Relaxed structures from a DFT study of an O vacancy holding one H in amorphous In-Ga-Zn oxide (In:Ga:Zn = 5:1:3)

They can include metastable forms and reference structures, such as a clean host or a free molecule. Learned potentials proposed many of the starting structures, and made any amorphous part.

A periodic cell (Ga8HIn40O95Zn24, charge -1), relaxed in r2SCAN:
168
Lattice="12.8931 0 0 0 12.8931 0 0 0 12.8931" pbc="T T T"
O 3.831 4.06 0.008
In 9.86 8.412 0.077
In 5.761 10.124 0.215
Zn 2.741 5.647 0.341
O 11.493 1.419 0.419
O 4.222 6.999 0.52
O 4.755 11.9 0.644
O 8.875 12.601 0.631
O 1.405 2.569 0.725
Zn 0.268 4.156 0.69
O 1.964 12.242 0.827
O 5.968 1.972 1.068
O 8.279 7.26 1.142
O 0.23 9.187 1.117
Zn 7.941 1.447 1.256
O 7.012 4.718 1.297
O 1.079 5.835 1.286
In 3.37 2.409 1.391
O 9.402 2.815 1.378
In 9.116 5.01 1.38
O 7.197 10.326 1.72
Zn 0.973 7.627 1.929
O 10.571 6.421 2
O 10.014 9.437 1.997
O 4.52 9.594 2.061
Ga 4.131 7.785 2.163
In 8.897 11.336 2.277
In 3.643 11.85 2.345
O 12.195 3.799 2.447
In 11.099 1.881 2.478
Zn 11.876 9.565 2.545
O 3.84 0.989 2.875
O 2.73 3.684 2.967
O 7.407 0.98 3.138
Zn 5.634 1.682 3.105
In 9.128 7.652 3.11
O 2.549 7.873 3.075
O 0.105 1.188 3.242
In 6.554 5.163 3.249
O 5.215 6.752 3.21
O 10.032 0.064 3.281
In 12.046 5.774 3.281
O 8.626 5.389 3.501
O 12.524 7.85 3.453
In 6.182 9.848 3.464
In 0.908 3.12 3.678
O 2.309 11.24 3.866
O 5.48 3.495 3.981
O 5.252 11.688 4.014
O 7.386 8.27 4.243
O 11.989 10.747 4.154
Ga 8.718 1.394 4.323
O 8.366 10.899 4.276
O 10.284 2.441 4.417
Zn 3.701 4.362 4.396
Zn 2.884 9.421 4.381
In 0.501 12.417 4.408
O 0.889 5.335 4.482
Zn 2.07 6.811 4.694
O 4.778 8.993 4.882
O 10.117 8.23 4.977
In 9.375 4.239 5.082
Ga 5.283 7.21 5.105
In 10.242 11.849 5.117
O 11.166 5.277 5.17
O 6.537 5.795 5.34
In 12.23 8.722 5.332
Zn 6.743 12.225 5.265
In 3.646 12.249 5.38
O 7.859 2.838 5.451
O 3.751 6.114 5.471
O 1.51 8.512 5.526
O 1.921 0.416 5.73
O 8.463 0.215 5.76
O 0.669 2.996 5.813
In 8.373 9.352 5.778
O 11.909 12.874 6.019
In 5.955 3.482 6.087
O 5.216 0.372 6.251
O 3.724 3.558 6.254
Zn 10.174 6.775 6.347
Zn 2.37 2.16 6.52
In 0.067 5.159 6.483
O 3.458 10.503 6.556
In 11.962 2.025 6.668
O 6.741 10.652 6.662
O 9.579 10.784 6.844
O 9.071 5.221 6.979
O 12.007 7.118 6.986
Ga 5.122 9.746 6.954
O 12.504 10.015 6.964
Zn 8.19 1.594 7.131
O 5.469 7.885 7.13
Ga 3.664 5.264 7.205
In 7.222 6.391 7.241
In 1.676 9.551 7.297
O 8.626 7.999 7.372
O 10.065 2.149 7.512
O 1.842 5.628 7.478
O 5.616 4.928 7.571
Zn 12.633 11.977 7.662
O 6.382 2.262 7.787
Zn 8.101 11.596 7.949
Ga 4.971 1.013 7.958
O 12.089 3.973 8.039
Zn 10.858 10.046 8.044
O 3.197 1.509 8.208
O 12.77 1.161 8.498
O 1.413 11.318 8.51
In 9.962 4.021 8.576
O 8.416 0.45 8.814
Zn 11.472 7.244 8.843
O 2.433 8.409 8.883
O 4.798 9.988 8.938
O 3.94 6 9.046
Zn 4.533 7.927 8.971
O 11.294 11.675 9.145
In 1.804 0.37 9.258
In 10.52 0.743 9.267
O 7.143 6.718 9.307
O 5.687 0.313 9.48
O 7.995 3.917 9.535
In 1.899 6.145 9.548
In 8.462 8.537 9.469
O 10.572 8.836 9.461
O 7.845 10.544 9.631
In 5.716 5.016 9.664
O 10.3 5.795 9.771
In 7.06 1.945 9.896
Zn 5.851 11.325 9.856
In 0.027 3.148 9.952
O 1.935 4.069 10.007
O 12.812 6.592 10.05
In 2.728 10.196 9.966
O 10.795 2.693 10.19
O 3.101 12.147 10.435
O 5.262 3.193 10.583
H 4.742 7.873 10.682
Zn 11.593 10.519 10.74
In 8.397 5.646 10.776
O 1.253 1.592 10.907
O 0.401 9.522 11.001
In 3.161 2.879 11.147
O 9.858 0.372 11.214
Ga 11.315 5.611 11.391
O 8.483 7.741 11.433
In 8.519 11.668 11.425
Ga 0.282 7.756 11.495
O 1.985 6.95 11.644
O 6.438 5.565 11.658
O 6.486 11.801 11.71
O 12.428 4.233 11.788
O 7.705 2.252 11.904
Zn 3.613 8.03 11.861
O 10.072 10.357 12.032
In 9.893 2.482 12.126
O 3.039 9.873 12.05
O 9.715 4.785 12.224
O 11.524 7.274 12.241
O 12.534 11.942 12.203
Zn 3.34 12.369 12.258
O 3.865 1.366 12.388
Zn 5.729 0.504 12.689
In 6.04 3.678 12.667
In 6.598 7.436 12.736
In 0.604 0.862 12.841
In 1.11 10.527 12.798
Zn 10.772 12.483 12.823

A periodic cell (Ga8HIn40O95Zn24, charge -1), relaxed in HSE06:
168
Lattice="12.8931 0 0 0 12.8931 0 0 0 12.8931" pbc="T T T"
O 3.85 4.047 0.036
In 9.852 8.411 0.049
In 5.783 10.117 0.243
Zn 2.762 5.656 0.332
O 11.495 1.434 0.416
O 4.209 7.021 0.515
O 4.733 11.866 0.632
O 8.886 12.583 0.647
O 1.394 2.572 0.687
Zn 0.263 4.166 0.706
O 1.944 12.242 0.806
O 6.034 1.954 1.032
O 8.299 7.263 1.113
O 0.273 9.212 1.159
Zn 7.974 1.431 1.279
O 7.008 4.713 1.31
O 1.104 5.834 1.275
In 3.323 2.417 1.394
O 9.411 2.822 1.351
In 9.1 5.008 1.381
O 7.195 10.351 1.744
Zn 0.969 7.615 1.94
O 10.559 6.385 2.033
O 10.027 9.428 1.976
O 4.536 9.578 2.066
Ga 4.133 7.778 2.167
In 8.913 11.32 2.285
In 3.648 11.867 2.34
In 11.096 1.888 2.47
O 12.2 3.803 2.468
Zn 11.886 9.56 2.556
O 3.872 0.999 2.816
O 2.699 3.636 3.009
Zn 5.649 1.727 3.065
In 9.14 7.66 3.087
O 2.554 7.867 3.081
O 7.404 0.986 3.15
O 5.192 6.735 3.226
O 10.041 0.063 3.276
O 0.09 1.196 3.257
In 6.551 5.184 3.255
In 12.021 5.763 3.323
O 8.608 5.389 3.507
O 12.519 7.83 3.469
In 6.173 9.841 3.466
In 0.875 3.121 3.715
O 2.323 11.251 3.851
O 5.491 3.518 3.991
O 5.245 11.677 4.016
O 7.425 8.298 4.197
O 12.006 10.755 4.164
Ga 8.713 1.394 4.321
O 8.414 10.906 4.278
O 10.233 2.469 4.354
Zn 3.702 4.347 4.401
Zn 2.882 9.421 4.37
In 0.507 12.426 4.402
O 0.865 5.332 4.513
Zn 2.045 6.816 4.695
O 4.787 8.981 4.878
O 10.13 8.222 4.969
In 9.356 4.24 5.079
Ga 5.24 7.196 5.125
In 10.256 11.865 5.111
O 11.158 5.243 5.193
In 12.231 8.723 5.337
Zn 6.745 12.217 5.271
O 6.524 5.824 5.351
In 3.653 12.22 5.391
O 7.852 2.848 5.471
O 3.721 6.104 5.484
O 1.503 8.524 5.529
O 1.95 0.42 5.683
O 8.47 0.22 5.754
O 0.664 2.986 5.836
In 8.392 9.352 5.753
O 11.926 12.879 6.02
In 5.961 3.501 6.1
O 5.213 0.316 6.286
O 3.74 3.555 6.262
Zn 10.171 6.766 6.332
Zn 2.389 2.148 6.51
In 0.06 5.151 6.509
O 3.461 10.48 6.548
O 6.755 10.631 6.643
In 12 2.008 6.727
O 9.593 10.781 6.822
O 9.067 5.223 6.976
O 12 7.103 6.982
Ga 5.134 9.744 6.953
O 12.514 10.001 6.973
Zn 8.202 1.604 7.122
O 5.444 7.885 7.137
Ga 3.654 5.254 7.212
In 7.218 6.394 7.242
In 1.677 9.553 7.298
O 8.594 8.008 7.356
O 10.092 2.155 7.511
O 1.834 5.597 7.507
O 5.611 4.937 7.582
Zn 12.634 11.968 7.677
O 6.37 2.262 7.777
Zn 8.132 11.593 7.935
Ga 4.976 1.006 7.967
Zn 10.86 10.046 8.037
O 12.108 3.961 8.072
O 3.199 1.489 8.197
O 12.777 1.132 8.518
O 1.436 11.329 8.501
In 9.976 4.018 8.569
O 8.423 0.465 8.792
Zn 11.469 7.233 8.845
O 2.442 8.444 8.883
O 4.816 10.016 8.93
Zn 4.501 7.929 8.956
O 3.925 5.992 9.051
O 11.277 11.679 9.142
In 1.81 0.379 9.261
In 10.504 0.739 9.278
O 7.143 6.713 9.3
O 10.546 8.82 9.429
O 5.71 0.338 9.494
O 8.016 3.922 9.505
In 8.451 8.542 9.45
In 1.894 6.116 9.566
O 7.858 10.55 9.622
In 5.701 5.04 9.671
O 10.303 5.776 9.775
In 7.065 1.973 9.876
In 2.796 10.238 9.925
Zn 5.886 11.344 9.855
In 0.025 3.149 9.994
O 12.816 6.588 10.042
O 1.932 4.059 10.061
O 10.802 2.675 10.197
O 3.12 12.178 10.421
O 5.259 3.222 10.588
H 4.745 7.898 10.676
Zn 11.568 10.527 10.745
In 8.394 5.637 10.754
O 1.25 1.585 10.906
O 0.338 9.512 11.031
O 9.83 0.365 11.212
In 3.173 2.88 11.177
Ga 11.29 5.608 11.405
O 8.483 7.734 11.403
In 8.517 11.658 11.437
Ga 0.272 7.747 11.479
O 1.978 6.952 11.626
O 6.45 5.57 11.656
O 6.498 11.777 11.729
O 12.406 4.239 11.799
O 7.723 2.298 11.853
Zn 3.59 8.054 11.863
O 2.994 9.892 12.001
O 10.04 10.336 12.016
In 9.881 2.497 12.115
O 9.693 4.798 12.224
O 11.517 7.267 12.244
O 12.515 11.948 12.213
Zn 3.319 12.369 12.255
O 3.86 1.368 12.405
Zn 5.71 0.482 12.701
In 6.064 3.673 12.665
In 6.626 7.453 12.7
In 0.593 0.859 12.83
In 1.086 10.525 12.782
Zn 10.763 12.515 12.824

A periodic cell (Ga8In40O96Zn24), relaxed in r2SCAN:
168
Lattice="12.8931 0 0 0 12.8931 0 0 0 12.8931" pbc="T T T"
In 9.656 8.455 0.036
In 1.086 10.578 0.021
In 5.752 10.276 0.126
In 6.367 6.838 0.306
O 11.659 1.47 0.449
Zn 2.71 5.664 0.415
O 1.496 2.508 0.517
O 4.822 12.071 0.626
O 8.881 12.569 0.598
O 4.255 6.955 0.71
Zn 0.309 4.031 0.752
O 1.98 12.221 0.925
O 0.18 9.029 0.97
Zn 8.006 1.44 1.078
O 5.542 2.142 1.236
O 9.463 2.805 1.24
O 6.95 4.79 1.227
O 8.213 7.243 1.163
In 3.384 2.288 1.4
In 9.109 4.971 1.371
O 1.029 5.707 1.366
O 7.256 10.143 1.561
O 4.55 9.64 1.825
Zn 0.94 7.523 1.869
O 9.983 9.361 1.98
O 10.521 6.345 2.085
In 8.904 11.251 2.195
In 3.664 11.787 2.311
Ga 4.213 7.85 2.377
In 11.12 1.827 2.501
O 12.196 3.731 2.502
Zn 11.854 9.419 2.469
O 2.655 3.604 2.891
O 3.767 0.867 3.021
O 7.451 1.13 2.953
O 2.485 7.835 2.961
Zn 5.588 1.537 3.147
O 5.398 6.558 3.09
In 9.105 7.582 3.138
O 9.992 0.012 3.214
O 0.092 1.162 3.316
In 6.575 4.871 3.283
In 12.019 5.7 3.34
O 12.516 7.775 3.447
In 6.253 9.832 3.371
O 8.598 5.225 3.503
In 0.901 3.078 3.758
O 2.318 11.163 3.855
O 11.982 10.648 4.047
O 5.319 11.613 4.008
O 5.434 3.342 4.054
O 4.642 8.713 4.248
O 8.316 10.786 4.191
Ga 8.668 1.357 4.281
Zn 3.699 4.28 4.256
O 7.343 8.17 4.275
Zn 2.812 9.36 4.348
In 0.508 12.315 4.349
O 10.274 2.37 4.448
O 0.884 5.292 4.558
Zn 2.065 6.781 4.563
Ga 5.432 7.143 4.952
O 10.087 8.168 5.008
In 10.217 11.747 5.004
In 9.346 4.185 5.172
O 11.142 5.221 5.247
O 3.767 6.053 5.262
In 12.229 8.696 5.318
Zn 6.705 12.149 5.35
In 3.655 12.158 5.348
O 7.81 2.784 5.464
O 6.513 5.547 5.461
O 1.507 8.44 5.505
O 8.43 0.162 5.71
O 1.895 0.272 5.749
In 8.338 9.274 5.819
O 0.626 2.963 5.872
O 11.856 12.778 5.866
O 3.617 3.485 6.143
In 5.885 3.535 6.161
O 5.18 0.289 6.282
In 11.848 1.91 6.429
Zn 10.163 6.75 6.438
Zn 2.312 2.037 6.49
In 0.105 5.203 6.548
O 3.669 10.292 6.454
O 5.705 7.912 6.694
O 6.808 10.626 6.705
O 9.635 10.719 6.77
Ga 3.501 5.207 6.931
O 12.606 10.067 6.879
O 8.994 5.224 7.04
O 12.016 7.136 7.009
Zn 8.19 1.603 7.106
In 1.793 9.552 7.219
Ga 5.262 9.647 7.175
In 7.129 6.403 7.313
O 10.08 2.225 7.448
O 8.636 7.962 7.476
O 1.932 5.763 7.619
Zn 12.691 11.993 7.561
O 6.305 2.288 7.787
O 5.167 5.076 7.756
Zn 8.253 11.644 7.887
Ga 4.913 0.999 7.952
Zn 10.982 10.092 7.984
O 12.141 4.172 8.133
O 3.143 1.484 8.212
O 12.691 1.033 8.261
O 1.593 11.374 8.363
In 10.008 4.044 8.591
O 8.439 0.511 8.788
Zn 11.639 7.229 8.912
O 2.112 8.509 8.953
O 5.113 9.789 9.034
O 11.326 11.696 9.15
In 1.649 0.458 9.226
In 10.596 0.801 9.247
O 6.877 6.757 9.35
O 10.78 8.889 9.423
O 5.609 0.276 9.475
In 8.705 8.638 9.507
O 8.119 3.799 9.621
O 8.018 10.623 9.564
In 2.028 6.491 9.711
In 5.284 5.177 9.84
O 10.278 5.849 9.769
Zn 6.033 11.314 9.769
In 6.97 1.998 9.886
In 0.095 3.56 9.971
Zn 5.514 8.153 9.964
O 10.952 2.741 10.111
O 2.033 4.403 10.146
In 2.135 10.206 10.118
O 4.073 6.809 10.232
O 12.83 6.585 10.283
O 5.14 3.222 10.513
O 1.13 1.863 10.729
In 8.296 5.65 10.698
Zn 11.515 10.541 10.768
O 1.977 12.166 10.917
O 0.311 9.558 11.118
O 9.89 0.553 11.231
In 3.045 2.941 11.207
O 8.543 7.683 11.317
Ga 11.223 5.723 11.436
In 8.563 11.806 11.369
O 6.524 11.716 11.636
O 6.424 5.409 11.652
Ga 0.187 7.825 11.799
O 12.21 4.213 11.933
O 5.723 8.504 11.922
O 7.189 1.885 12.038
O 1.912 7.156 11.961
O 3.084 9.98 12.006
O 9.953 10.336 11.958
In 10.386 2.713 12.133
Zn 3.658 8.086 12.058
O 3.796 1.296 12.216
O 9.622 4.831 12.201
Zn 3.358 12.28 12.224
O 11.383 7.319 12.358
O 12.425 11.915 12.356
Zn 5.701 0.658 12.578
In 0.701 0.787 12.621
In 5.89 3.603 12.667
O 3.769 4.098 12.892
Zn 10.749 12.625 12.877

A periodic cell (Ga8HIn40O95Zn24, charge +1), relaxed in r2SCAN:
168
Lattice="12.8931 0 0 0 12.8931 0 0 0 12.8931" pbc="T T T"
In 5.491 10.203 0.147
O 3.825 4.246 0.168
O 5.091 8.058 0.189
O 11.61 1.478 0.274
O 1.543 2.556 0.497
In 6.776 6.841 0.513
Zn 0.18 3.959 0.631
O 4.848 12.179 0.591
O 8.898 12.458 0.568
O 2.048 12.347 0.729
Zn 8.039 1.3 1.136
Zn 1.16 7.506 1.102
O 9.459 2.66 1.197
O 8.623 7.308 1.248
O 0.609 9.315 1.166
O 5.557 2.224 1.289
O 7.196 4.733 1.318
In 3.428 2.259 1.365
Zn 2.695 5.231 1.381
O 0.794 5.65 1.397
In 9.299 4.777 1.486
O 7.122 10.057 1.55
O 10.828 6.063 1.869
O 10.232 9.457 1.851
O 4.297 9.877 1.936
Ga 4.339 7.99 2.146
In 8.881 11.114 2.148
In 3.583 11.91 2.218
O 2.782 7.053 2.29
In 11.145 1.724 2.374
O 12.261 3.584 2.444
O 5.728 6.779 2.41
Zn 12.127 9.608 2.424
O 2.682 3.689 2.799
O 7.408 1.054 2.973
In 9.842 7.551 2.991
O 0.146 1.043 3.13
O 3.81 0.951 3.11
In 12.379 5.669 3.148
Zn 5.647 1.75 3.19
O 9.979 12.847 3.153
In 6.715 5.215 3.35
O 12.159 7.824 3.405
In 6.193 9.859 3.404
In 0.949 2.911 3.648
O 8.772 5.368 3.573
O 2.27 11.338 3.768
O 5.545 3.585 3.984
O 5.315 11.637 4.038
O 4.393 8.526 4.07
O 8.321 10.719 4.144
O 11.992 10.677 4.1
Ga 8.708 1.326 4.203
Zn 3.741 4.334 4.198
O 10.27 2.342 4.274
Zn 2.239 6.946 4.267
Zn 2.915 9.663 4.401
In 0.474 12.339 4.377
O 1.107 5.4 4.482
O 6.89 8.317 4.659
O 9.961 8.159 5.009
In 10.222 11.766 4.984
In 9.522 4.117 5.095
O 11.301 5.208 5.078
O 3.852 6.126 5.153
O 1.527 8.536 5.247
In 3.665 12.504 5.158
Ga 5.332 7.396 5.269
In 12.199 8.71 5.279
Zn 6.713 12.246 5.292
O 7.854 2.841 5.436
O 6.464 5.729 5.478
O 8.459 0.183 5.663
O 1.873 0.468 5.656
O 0.692 3.028 5.742
In 8.294 9.304 5.828
O 11.863 12.832 5.889
O 3.694 3.528 6.036
In 5.932 3.576 6.12
O 5.229 0.491 6.213
Zn 10.264 6.645 6.225
O 3.543 10.512 6.187
In 0.164 5.228 6.398
Zn 2.365 2.156 6.486
In 12.025 1.961 6.556
O 9.619 10.73 6.734
O 6.753 10.776 6.707
Ga 3.555 5.25 6.812
O 12.029 7.129 6.917
O 12.554 9.99 6.912
Zn 8.246 1.671 7.045
O 9.197 5.146 6.994
O 5.236 8.153 7.024
In 1.747 9.565 7.099
Ga 5.098 10.044 7.065
In 7.351 6.259 7.263
O 10.16 2.24 7.398
O 1.965 5.794 7.424
O 8.447 7.998 7.476
Zn 12.682 11.952 7.563
O 5.13 5.155 7.742
O 6.372 2.433 7.831
Zn 8.268 11.715 7.841
Ga 5.001 1.103 7.94
O 12.263 4.07 8.005
Zn 10.873 10.024 8.015
O 3.216 1.547 8.151
O 1.619 11.395 8.241
O 12.788 1.014 8.294
In 10.155 3.987 8.634
O 8.46 0.586 8.689
O 2.441 8.518 8.74
Zn 11.458 7.218 8.8
O 4.647 10.285 8.89
Zn 4.97 8.219 9.038
O 11.31 11.689 9.062
In 1.761 0.469 9.162
In 10.584 0.775 9.199
O 7.202 6.109 9.25
In 2.095 6.46 9.421
O 10.518 8.792 9.384
O 5.667 0.353 9.479
In 8.378 8.623 9.534
O 8.006 10.734 9.508
O 10.402 5.766 9.824
H 6.43 8.564 9.766
Zn 6.03 11.336 9.75
In 7.034 1.976 9.931
In 0.218 3.51 9.888
In 5.396 5.242 9.858
O 0.101 6.758 9.894
In 2.609 10.288 9.868
O 8.531 3.475 10.049
O 2.165 4.418 9.97
O 11.145 2.63 10.114
O 4.083 6.87 10.15
O 5.245 3.333 10.627
O 1.309 1.874 10.711
Zn 11.657 10.691 10.714
In 8.421 5.545 10.825
O 2.226 12.13 10.773
O 0.484 9.691 10.873
O 9.786 0.49 11.161
In 3.096 3.135 11.283
Ga 0.244 7.928 11.308
O 8.466 7.65 11.412
In 8.505 11.691 11.393
Ga 11.302 5.693 11.513
O 6.479 11.374 11.63
O 12.52 4.382 11.738
O 6.491 5.512 11.78
Zn 3.614 7.917 11.841
O 3.37 9.924 11.845
In 10.044 2.56 11.931
O 10.087 10.392 11.889
O 7.25 1.851 12.116
O 1.81 7.337 12.076
Zn 3.473 12.505 12.108
O 3.901 1.478 12.226
O 11.563 7.41 12.171
O 12.517 11.949 12.198
O 9.795 4.764 12.278
In 0.68 0.872 12.562
Zn 5.763 0.766 12.716
In 1.291 10.629 12.655
In 5.965 3.703 12.763
In 9.824 8.5 12.799
Zn 10.779 12.558 12.767

A periodic cell (Ga8HIn40O95Zn24, charge +1), relaxed in HSE06:
168
Lattice="12.8931 0 0 0 12.8931 0 0 0 12.8931" pbc="T T T"
O 3.803 4.259 0.168
O 5.098 8.065 0.205
In 5.541 10.193 0.188
O 11.693 1.425 0.334
O 1.546 2.562 0.466
In 6.759 6.818 0.526
O 4.868 12.165 0.565
O 8.936 12.438 0.573
Zn 0.205 3.967 0.657
O 2.058 12.311 0.715
Zn 8.116 1.326 1.037
Zn 1.185 7.517 1.114
O 9.549 2.683 1.161
O 8.608 7.322 1.22
O 0.618 9.322 1.175
O 5.501 2.276 1.265
O 7.174 4.732 1.319
In 3.4 2.269 1.372
Zn 2.693 5.24 1.402
O 0.786 5.659 1.408
In 9.265 4.784 1.457
O 7.129 10.068 1.605
O 10.231 9.446 1.826
O 10.796 6.042 1.883
O 4.327 9.882 1.96
Ga 4.353 7.992 2.167
In 8.893 11.105 2.151
In 3.595 11.914 2.198
O 2.795 7.056 2.303
In 11.177 1.727 2.409
O 5.735 6.773 2.42
Zn 12.122 9.606 2.417
O 12.28 3.585 2.468
O 2.668 3.684 2.817
O 7.444 1.134 2.878
In 9.836 7.562 2.959
O 3.834 0.943 3.066
Zn 5.668 1.777 3.145
In 12.358 5.667 3.148
O 0.163 1.071 3.178
O 9.991 12.849 3.155
In 6.711 5.216 3.365
O 12.145 7.815 3.401
In 6.193 9.874 3.438
O 8.753 5.351 3.557
In 0.942 2.945 3.695
O 2.293 11.345 3.759
O 5.563 3.594 4.006
Ga 8.709 1.298 4.15
O 4.394 8.512 4.084
O 8.387 10.705 4.143
O 12.01 10.69 4.087
O 5.333 11.645 4.061
O 10.228 2.355 4.234
Zn 3.759 4.31 4.205
Zn 2.239 6.928 4.286
Zn 2.916 9.659 4.404
In 0.491 12.342 4.374
O 1.078 5.395 4.49
O 6.874 8.354 4.693
O 9.953 8.151 4.978
In 10.234 11.767 4.974
In 9.5 4.11 5.077
O 11.297 5.17 5.073
O 3.85 6.115 5.169
O 1.522 8.537 5.241
In 3.664 12.464 5.166
Ga 5.332 7.399 5.299
In 12.207 8.71 5.258
Zn 6.682 12.252 5.368
O 7.836 2.871 5.459
O 6.467 5.758 5.505
O 8.436 0.198 5.627
O 1.89 0.451 5.647
O 0.69 3.015 5.774
In 8.311 9.314 5.826
O 11.873 12.833 5.876
O 3.692 3.506 6.029
In 5.934 3.595 6.155
Zn 10.298 6.629 6.161
O 3.54 10.483 6.2
O 5.184 0.416 6.275
In 0.155 5.213 6.407
Zn 2.381 2.126 6.498
In 12.036 1.941 6.578
O 6.748 10.758 6.731
O 9.621 10.751 6.719
Ga 3.545 5.221 6.809
O 12.039 7.119 6.898
O 12.549 9.991 6.873
Zn 8.256 1.683 7.023
O 9.2 5.181 6.962
O 5.244 8.141 7.058
In 1.727 9.566 7.092
Ga 5.09 10.024 7.093
In 7.394 6.292 7.264
O 10.175 2.257 7.364
O 1.961 5.745 7.443
O 8.448 8.045 7.492
Zn 12.679 11.955 7.563
O 5.106 5.09 7.742
O 6.338 2.394 7.823
Zn 8.281 11.725 7.842
Ga 4.987 1.076 7.982
O 12.254 4.087 8.026
Zn 10.885 10.037 7.987
O 3.205 1.526 8.18
O 1.609 11.391 8.232
O 12.781 1.01 8.306
In 10.127 3.996 8.591
O 8.479 0.611 8.678
Zn 11.486 7.203 8.797
O 2.307 8.522 8.751
O 4.647 10.252 8.912
Zn 5.153 8.189 9.09
O 11.303 11.7 9.054
In 1.744 0.46 9.169
In 10.564 0.77 9.218
O 7.089 6.25 9.237
In 2.09 6.468 9.409
O 10.571 8.802 9.361
O 5.698 0.342 9.51
In 8.44 8.675 9.535
O 8.058 10.77 9.513
O 8.381 3.614 9.806
In 5.369 5.23 9.842
O 10.384 5.762 9.799
Zn 6.045 11.309 9.776
In 7.052 1.994 9.915
In 0.186 3.519 9.897
O 0.093 6.691 9.936
H 6.495 8.703 9.902
In 2.606 10.27 9.853
O 11.089 2.643 10.071
O 2.092 4.448 10.06
O 4.084 6.889 10.115
O 5.191 3.354 10.641
O 1.268 1.875 10.703
In 8.372 5.565 10.748
Zn 11.656 10.664 10.692
O 2.237 12.119 10.744
O 0.461 9.656 10.892
O 9.815 0.523 11.194
In 3.062 3.139 11.31
Ga 0.244 7.895 11.319
O 8.522 7.644 11.357
In 8.53 11.71 11.405
Ga 11.235 5.689 11.499
O 6.54 11.258 11.638
O 12.314 4.241 11.796
O 6.483 5.526 11.77
Zn 3.619 7.929 11.832
O 3.334 9.925 11.837
O 10.086 10.378 11.874
In 10.344 2.624 12.019
O 7.197 1.863 12.096
O 1.815 7.338 12.093
Zn 3.487 12.455 12.089
O 3.83 1.459 12.231
O 9.708 4.772 12.234
O 11.556 7.379 12.177
O 12.548 11.943 12.175
In 0.738 0.839 12.554
In 1.286 10.601 12.64
Zn 5.698 0.828 12.728
In 5.938 3.729 12.744
In 9.824 8.492 12.775
Zn 10.813 12.541 12.756
